Relaxed structures: P-3m1 Ge2As2Te5(0001) on Fm-3m PbS(111)

2 cells of Ge2As2Te5(0001) on 2 of PbS(111), with [11-20] along [10-1]; the film is strained by +2.2% and +2.2% in the plane and −1.9% along its normal. The learned potential PET-MAD placed the film on the substrate, for up to three pairs of terminations. DFT then relaxed up to 6 Å on each side of the interface, with the rest of the substrate held and the rest of the film rigid, and the same atoms of each slab alone.

The interface (8 As, 8 Ge, 14 Pb, 14 S and 20 Te atoms), relaxed in r2SCAN+rVV10:
64
Lattice="4.2033 0 0 0 7.2804 0 0 0 69.12" pbc="T T F"
Pb 2.106 6.238 6.592
S 0.001 5.035 7.904
S 2.097 1.086 8.111
Pb 4.2 0.047 9.744
Pb 2.106 3.638 9.75
S 0.001 2.513 11.417
S 2.101 5.988 11.513
Pb 2.102 1.213 13.196
Pb 0 4.854 13.196
S 0 0 14.912
S 2.102 3.64 14.912
Pb 0 2.427 16.628
Pb 2.102 6.067 16.628
S 2.102 1.213 18.344
S 0 4.854 18.344
Pb 0 0 20.06
Pb 2.102 3.64 20.06
S 0 2.427 21.776
S 2.102 6.067 21.776
Pb 2.102 1.213 23.492
Pb 0 4.854 23.492
S 2.102 3.705 25.177
S 0.014 7.226 25.236
Pb 0 2.352 26.946
Pb 2.091 6.065 26.898
S 2.099 1.272 28.586
S 0.028 4.777 28.676
Pb 2.095 3.52 29.963
Te 2.091 6.078 32.383
Te 4.153 2.341 32.45
As 3.925 4.774 33.919
As 1.86 1.077 33.964
Te 2.101 3.641 35.774
Te 4.184 7.247 35.78
Ge 4.001 2.399 37.468
Ge 1.899 6.039 37.468
Te 2.096 1.198 39.217
Te 4.198 4.839 39.217
Ge 1.898 3.62 40.968
Ge 4 7.26 40.968
Te 4.168 2.413 42.633
Te 2.066 6.054 42.633
As 1.866 1.224 44.485
As 3.968 4.864 44.485
Te 2.045 3.629 45.976
Te 4.147 7.269 45.976
Te 4.144 2.398 49.022
Te 2.043 6.038 49.022
As 1.858 1.15 50.519
As 3.96 4.79 50.519
Te 2.068 3.621 52.375
Te 4.17 7.262 52.375
Ge 4.001 2.399 54.04
Ge 1.899 6.039 54.04
Te 2.096 1.198 55.789
Te 4.198 4.839 55.789
Ge 1.898 3.62 57.539
Ge 4 7.26 57.539
Te 4.175 2.417 59.201
Te 2.074 6.057 59.201
As 1.867 1.238 61.017
As 3.969 4.878 61.017
Te 2.066 3.634 62.537
Te 4.167 7.274 62.537

The strained slab of P-3m1 Ge2As2Te5(0001) alone (8 As, 8 Ge and 20 Te atoms), relaxed in r2SCAN+rVV10:
36
Lattice="4.2033 0 0 0 7.2804 0 0 0 43.2" pbc="T T F"
Te 0.007 2.396 6.525
Te 2.109 6.037 6.525
As 1.852 1.103 8.038
As 3.953 4.743 8.037
Te 2.125 3.622 9.882
Te 0.024 7.262 9.882
Ge 4.029 2.389 11.568
Ge 1.927 6.029 11.568
Te 2.124 1.188 13.316
Te 0.022 4.829 13.316
Ge 1.926 3.61 15.067
Ge 4.028 7.25 15.067
Te 4.195 2.404 16.733
Te 2.094 6.044 16.733
As 1.894 1.214 18.585
As 3.996 4.854 18.585
Te 2.073 3.619 20.076
Te 4.175 7.259 20.076
Te 4.172 2.388 23.122
Te 2.071 6.028 23.122
As 1.886 1.14 24.619
As 3.988 4.78 24.619
Te 2.096 3.611 26.475
Te 4.198 7.252 26.475
Ge 4.029 2.389 28.139
Ge 1.927 6.029 28.139
Te 2.124 1.188 29.888
Te 0.022 4.829 29.888
Ge 1.926 3.61 31.639
Ge 4.028 7.25 31.639
Te 0 2.407 33.301
Te 2.102 6.047 33.301
As 1.895 1.228 35.117
As 3.997 4.868 35.117
Te 2.094 3.624 36.637
Te 4.195 7.264 36.637
